Relaxed structures from a DFT study of a vacancy of Ga next to interstitial H in Ga2O3 (C2/m); at a 4-fold site of Ga

They can include metastable forms, forms that only their symmetry keeps from distorting, and reference structures, such as a clean host or a free molecule. Many lattices were held, and may come from another functional. Learned potentials proposed many of the starting structures, and made any amorphous part.

A supercell with the defect (31 Ga, 1 H and 48 O atoms, charge -1, net moment 1 μB), relaxed in r2SCAN:
80
Lattice="-7.5171 -1.5199 5.6388 -6.1283 7.5996 -0.0022 -4.7395 -7.5996 -5.6432" pbc="T T T"
Ga -10.849 0.002 -5.589
O -8.822 -3.026 -5.284
Ga -6.936 -3.053 -4.612
Ga -6.995 -6.093 -4.544
O -5.087 -6.174 -4.307
O -11.219 -1.425 -4.31
Ga -4.059 -4.698 -4.003
Ga -10.178 -2.894 -3.999
O -7.434 -7.59 -3.365
O -7.327 -4.551 -3.422
O -7.293 -1.531 -3.434
O -9.691 -6.066 -2.219
O -9.735 -3.038 -2.21
O -3.555 -1.521 -2.226
O -9.641 -0.004 -2.167
O -9.724 3.019 -2.222
Ga -6.829 -4.556 -1.663
Ga -12.949 -3.091 -1.661
Ga -6.786 -1.494 -1.672
Ga -12.961 -0.018 -1.653
Ga -6.779 1.557 -1.658
O -11.979 -4.628 -1.377
O -5.827 -3.038 -1.369
O -11.962 -1.541 -1.391
O -5.787 0.023 -1.373
O -11.962 1.511 -1.382
O -5.837 3.109 -1.385
Ga -10.006 -7.623 -1.114
Ga -10.078 -4.577 -1.051
Ga -3.903 -3.038 -1.074
Ga -3.812 0.005 -1.056
Ga -10.075 -1.555 -1.027
Ga -10.071 1.549 -1.027
O -8.169 -4.548 -0.36
O -14.274 -3.055 -0.355
O -8.163 -1.491 -0.393
O -8.158 1.504 -0.38
O -8.18 4.543 -0.366
O -14.284 0.011 -0.337
O -2.005 0.002 -0.22
O -16.374 -1.519 0.216
O -4.104 -1.532 0.326
O -4.114 1.544 0.347
O -10.207 -6.069 0.366
O -10.227 -3.039 0.36
O -10.23 -0.01 0.373
O -10.214 3.025 0.358
Ga -8.326 -3.066 1.03
Ga -8.323 0.026 1.023
Ga -14.567 -1.522 1.052
Ga -14.479 1.519 1.067
Ga -8.31 3.058 1.053
Ga -8.389 6.103 1.106
O -12.545 -4.626 1.385
O -6.422 -3.034 1.362
O -12.588 -1.544 1.364
O -6.421 0.029 1.374
O -12.557 1.515 1.362
O -6.409 3.113 1.373
Ga -5.431 -1.5 1.635
Ga -11.595 -3.076 1.653
Ga -11.588 -0.027 1.666
Ga -5.44 1.574 1.654
Ga -11.56 3.036 1.654
O -8.658 -4.538 2.226
O -8.678 -1.519 2.152
O -14.818 0.002 2.221
O -8.646 1.514 2.209
O -8.708 4.547 2.217
H -8.185 -1.527 2.993
O -11.084 0.016 3.43
O -11.071 3.039 3.416
O -10.971 6.072 3.353
Ga -8.203 1.377 4.004
Ga -14.322 3.179 4.011
O -7.185 -0.114 4.319
O -13.32 4.68 4.315
Ga -11.401 4.579 4.536
Ga -11.447 1.539 4.607
O -9.567 1.519 5.278

A supercell with the defect (31 Ga, 1 H and 48 O atoms, charge -1, net moment 1 μB), relaxed in HSE06:
80
Lattice="-7.5171 -1.5199 5.6388 -6.1283 7.5996 -0.0022 -4.7395 -7.5996 -5.6432" pbc="T T T"
Ga -10.851 0.002 -5.592
O -8.821 -3.028 -5.273
Ga -6.935 -3.053 -4.613
Ga -6.994 -6.096 -4.537
O -5.09 -6.164 -4.326
O -11.222 -1.436 -4.332
Ga -4.068 -4.696 -4.006
Ga -10.185 -2.896 -4.003
O -7.412 -7.59 -3.354
O -7.304 -4.552 -3.419
O -7.273 -1.528 -3.437
O -9.713 -6.069 -2.222
O -9.76 -3.036 -2.213
O -3.575 -1.517 -2.228
O -9.657 -0.001 -2.154
O -9.751 3.017 -2.222
Ga -6.821 -4.554 -1.661
Ga -12.942 -3.088 -1.657
Ga -6.785 -1.494 -1.674
Ga -6.776 1.556 -1.655
Ga -12.957 -0.015 -1.643
O -11.982 -4.625 -1.371
O -5.83 -3.035 -1.367
O -11.963 -1.537 -1.387
O -5.796 0.022 -1.371
O -11.965 1.512 -1.377
O -5.841 3.105 -1.38
Ga -10.008 -7.629 -1.123
Ga -10.08 -4.582 -1.055
Ga -3.902 -3.034 -1.08
Ga -3.814 0.006 -1.056
Ga -10.079 -1.566 -1.015
Ga -10.077 1.561 -1.01
O -8.17 -4.545 -0.371
O -14.275 -3.055 -0.367
O -8.167 -1.492 -0.407
O -8.161 1.505 -0.386
O -8.184 4.535 -0.38
O -14.288 0.012 -0.345
O -2.015 0.004 -0.213
O -16.37 -1.52 0.207
O -4.099 -1.534 0.333
O -10.205 -6.063 0.379
O -10.226 -3.041 0.369
O -10.229 -0.009 0.385
O -4.112 1.546 0.359
O -10.213 3.022 0.373
Ga -8.32 -3.072 1.026
Ga -8.319 0.029 1.021
Ga -14.566 -1.522 1.051
Ga -14.482 1.517 1.073
Ga -8.306 3.061 1.059
Ga -8.387 6.108 1.113
O -12.542 -4.622 1.382
O -6.416 -3.036 1.352
O -12.579 -1.542 1.359
O -6.415 0.027 1.365
O -12.555 1.513 1.359
O -6.406 3.109 1.369
Ga -5.435 -1.503 1.626
Ga -11.6 -3.075 1.651
Ga -11.592 -0.027 1.668
Ga -5.446 1.572 1.652
Ga -11.57 3.034 1.655
O -8.656 -1.522 2.137
O -8.633 -4.537 2.228
O -14.799 -0.002 2.223
O -8.622 1.512 2.212
O -8.684 4.549 2.22
H -8.171 -1.531 2.978
O -10.991 6.072 3.342
O -11.107 0.014 3.432
O -11.096 3.04 3.414
Ga -8.198 1.381 4.009
Ga -14.316 3.177 4.016
O -7.184 -0.105 4.327
O -13.319 4.674 4.32
Ga -11.403 4.582 4.529
Ga -11.449 1.54 4.608
O -9.571 1.525 5.267

A supercell with the defect (31 Ga, 1 H and 48 O atoms, charge -1, net moment 1 μB), relaxed in PBEsol:
80
Lattice="-7.5171 -1.5199 5.6388 -6.1283 7.5996 -0.0022 -4.7395 -7.5996 -5.6432" pbc="T T T"
Ga -10.845 0.003 -5.584
O -8.822 -3.026 -5.288
Ga -6.933 -3.052 -4.609
Ga -7.003 -6.093 -4.534
O -5.085 -6.171 -4.306
O -11.215 -1.428 -4.311
Ga -4.056 -4.691 -4.003
Ga -10.173 -2.9 -4
O -7.433 -7.594 -3.354
O -7.332 -4.549 -3.419
O -7.299 -1.532 -3.437
O -9.685 -6.062 -2.219
O -9.725 -3.034 -2.215
O -3.551 -1.521 -2.227
O -9.646 -0.002 -2.159
O -9.714 3.018 -2.227
Ga -6.827 -4.553 -1.66
Ga -12.947 -3.091 -1.66
Ga -6.792 -1.49 -1.674
Ga -6.784 1.556 -1.655
Ga -12.951 -0.017 -1.641
O -11.979 -4.628 -1.375
O -5.829 -3.034 -1.372
O -11.968 -1.546 -1.383
O -5.792 0.024 -1.37
O -11.969 1.517 -1.371
O -5.84 3.108 -1.384
Ga -10.002 -7.618 -1.119
Ga -10.078 -4.566 -1.052
Ga -3.904 -3.045 -1.08
Ga -10.065 -1.524 -1.06
Ga -3.816 0.001 -1.058
Ga -10.061 1.519 -1.06
O -8.17 -4.548 -0.358
O -14.276 -3.056 -0.356
O -8.153 -1.499 -0.38
O -8.148 1.513 -0.362
O -8.177 4.551 -0.366
O -14.285 0.009 -0.333
O -2.003 0.003 -0.208
O -16.375 -1.52 0.208
O -4.103 -1.53 0.323
O -10.211 3.021 0.348
O -10.207 -6.07 0.364
O -10.226 -3.034 0.354
O -10.227 -0.013 0.395
O -4.117 1.541 0.351
Ga -8.327 -3.06 1.03
Ga -8.331 0.021 1.036
Ga -14.568 -1.52 1.06
Ga -14.478 1.523 1.073
Ga -8.313 3.052 1.052
Ga -8.393 6.099 1.111
O -12.541 -4.623 1.384
O -6.417 -3.039 1.364
O -12.59 -1.544 1.37
O -6.422 0.028 1.381
O -12.556 1.513 1.368
O -6.409 3.113 1.376
Ga -11.591 -3.072 1.648
Ga -5.434 -1.502 1.628
Ga -11.554 3.031 1.646
Ga -11.59 -0.029 1.672
Ga -5.446 1.573 1.656
O -8.663 -4.534 2.227
O -8.665 -1.525 2.169
O -14.824 0.005 2.224
O -8.651 1.514 2.218
O -8.715 4.544 2.218
H -8.135 -1.54 3.005
O -10.966 6.076 3.346
O -11.081 0.012 3.436
O -11.066 3.036 3.412
Ga -8.2 1.38 4.009
Ga -14.32 3.179 4.01
O -7.187 -0.116 4.317
O -13.322 4.686 4.307
Ga -11.397 4.578 4.527
Ga -11.45 1.538 4.604
O -9.567 1.516 5.282

A supercell with the defect (31 Ga, 1 H and 48 O atoms, charge -1, net moment 1 μB), relaxed in RPBE:
80
Lattice="-7.5171 -1.5199 5.6388 -6.1283 7.5996 -0.0022 -4.7395 -7.5996 -5.6432" pbc="T T T"
Ga -10.845 0.002 -5.579
O -8.832 -3.023 -5.301
Ga -6.942 -3.051 -4.597
Ga -7.003 -6.092 -4.534
O -5.084 -6.188 -4.264
O -11.213 -1.412 -4.27
Ga -4.049 -4.702 -3.998
Ga -10.167 -2.892 -3.996
O -7.475 -7.591 -3.362
O -7.382 -4.55 -3.414
O -7.35 -1.534 -3.415
O -9.642 -6.061 -2.224
O -9.676 -3.037 -2.22
O -3.502 -1.527 -2.236
O -9.637 -0.004 -2.234
O -9.66 3.021 -2.232
Ga -6.838 -4.555 -1.662
Ga -12.958 -3.096 -1.66
Ga -6.786 -1.49 -1.665
Ga -12.961 -0.02 -1.655
Ga -6.778 1.561 -1.655
O -11.976 -4.633 -1.387
O -5.821 -3.039 -1.378
O -11.963 -1.549 -1.397
O -5.775 0.027 -1.383
O -11.962 1.514 -1.388
O -5.829 3.117 -1.399
Ga -9.999 -7.616 -1.118
Ga -10.071 -4.566 -1.058
Ga -3.894 -3.045 -1.082
Ga -10.057 -1.525 -1.076
Ga -3.795 0.002 -1.076
Ga -10.052 1.52 -1.077
O -8.149 -1.493 -0.368
O -8.144 1.505 -0.364
O -8.163 -4.548 -0.343
O -14.267 -3.054 -0.335
O -14.274 0.009 -0.321
O -8.163 4.555 -0.349
O -1.987 0.002 -0.228
O -16.384 -1.519 0.23
O -10.22 -6.075 0.35
O -10.236 -3.031 0.346
O -4.113 -1.529 0.314
O -4.123 1.539 0.331
O -10.219 3.021 0.336
O -10.237 -0.015 0.359
Ga -8.341 -3.055 1.047
Ga -8.338 0.017 1.046
Ga -14.583 -1.521 1.077
Ga -14.486 1.523 1.078
Ga -8.32 3.05 1.059
Ga -8.396 6.097 1.115
O -12.55 -4.631 1.4
O -6.427 -3.035 1.382
O -12.601 -1.547 1.384
O -6.428 0.03 1.396
O -12.562 1.516 1.378
O -6.413 3.116 1.385
Ga -5.426 -1.499 1.642
Ga -11.547 3.035 1.65
Ga -11.59 -3.077 1.65
Ga -11.586 -0.03 1.661
Ga -5.434 1.577 1.656
O -8.714 -4.537 2.233
O -8.717 -1.519 2.203
O -14.873 0.007 2.236
O -8.7 1.513 2.219
O -8.757 4.541 2.223
H -8.174 -1.529 3.02
O -11.028 0.016 3.416
O -11.015 3.038 3.407
O -10.925 6.073 3.355
Ga -8.206 1.37 4.002
Ga -14.327 3.188 4.005
O -7.187 -0.129 4.294
O -13.321 4.696 4.286
Ga -11.395 4.577 4.528
Ga -11.438 1.536 4.591
O -9.554 1.512 5.296
